Relaxed crystal structures

BaSrGeO4 (P212121), relaxed in r2SCAN:
{"group": "P2_12_12_1", "cell": {"a": 5.916, "b": 7.405, "c": 10.024}, "sites": [["Ba", "4a", 0.0153, 0.0851, 0.419], ["Sr", "4a", 0.018, 0.2476, 0.7997], ["Ge", "4a", 0.0163, 0.5302, 0.4166], ["O", "4a", 0.0048, 0.4155, 0.5714], ["O", "4a", 0.0953, 0.7539, 0.4448], ["O", "4a", 0.2387, 0.4378, 0.3219], ["O", "4a", 0.2375, 0.9879, 0.1691]]}

BaSrGeO4 (Pnma), relaxed in r2SCAN:
{"group": "Pnma", "cell": {"a": 10.297, "b": 7.763, "c": 5.883}, "sites": [["Ba", "4c", 0.1498, 0.25, 0.491], ["Sr", "4a", 0, 0, 0], ["Ge", "4c", 0.3226, 0.25, 0.9897], ["O", "4c", 0.1511, 0.25, 0.9774], ["O", "4c", 0.3826, 0.25, 0.2725], ["O", "8d", 0.1211, 0.5688, 0.3418]]}

Ba3MgGe2O8 (P-3), relaxed in r2SCAN:
{"group": "P-3", "cell": {"a": 9.929, "c": 7.373}, "sites": [["Ba", "1b", 0, 0, 0.5], ["Ba", "2d", "1/3", "2/3", 0.4965], ["Ba", "6g", 0.3321, -0.0022, 0.832], ["Mg", "1a", 0, 0, 0], ["Mg", "2d", "1/3", "2/3", 0.9851], ["Ge", "6g", 0.3293, 0.992, 0.2683], ["O", "6g", 0.3031, 0.9439, 0.4953], ["O", "6g", 0.1693, 0.0016, 0.1769], ["O", "6g", 0.4983, 0.1633, 0.1991], ["O", "6g", 0.3344, 0.8381, 0.1507]]}

BaSrGeO4 (P212121), relaxed in PBEsol:
{"group": "P2_12_12_1", "cell": {"a": 5.887, "b": 7.349, "c": 9.966}, "sites": [["Ba", "4a", 0.0163, 0.0843, 0.4195], ["Sr", "4a", 0.0187, 0.2472, 0.7992], ["Ge", "4a", 0.0161, 0.5309, 0.416], ["O", "4a", 0.003, 0.4108, 0.5707], ["O", "4a", 0.101, 0.7554, 0.4483], ["O", "4a", 0.2393, 0.4396, 0.3181], ["O", "4a", 0.2394, 0.99, 0.1717]]}

BaSrSiO4 (P212121), relaxed in PBEsol:
{"group": "P2_12_12_1", "cell": {"a": 5.721, "b": 7.282, "c": 9.756}, "sites": [["Ba", "4a", 0.0131, 0.0883, 0.4154], ["Sr", "4a", 0.0162, 0.2508, 0.8031], ["Si", "4a", 0.0155, 0.5263, 0.4189], ["O", "4a", 0.007, 0.4317, 0.573], ["O", "4a", 0.0654, 0.7459, 0.4314], ["O", "4a", 0.2365, 0.4359, 0.3347], ["O", "4a", 0.2303, 0.9763, 0.1602]]}
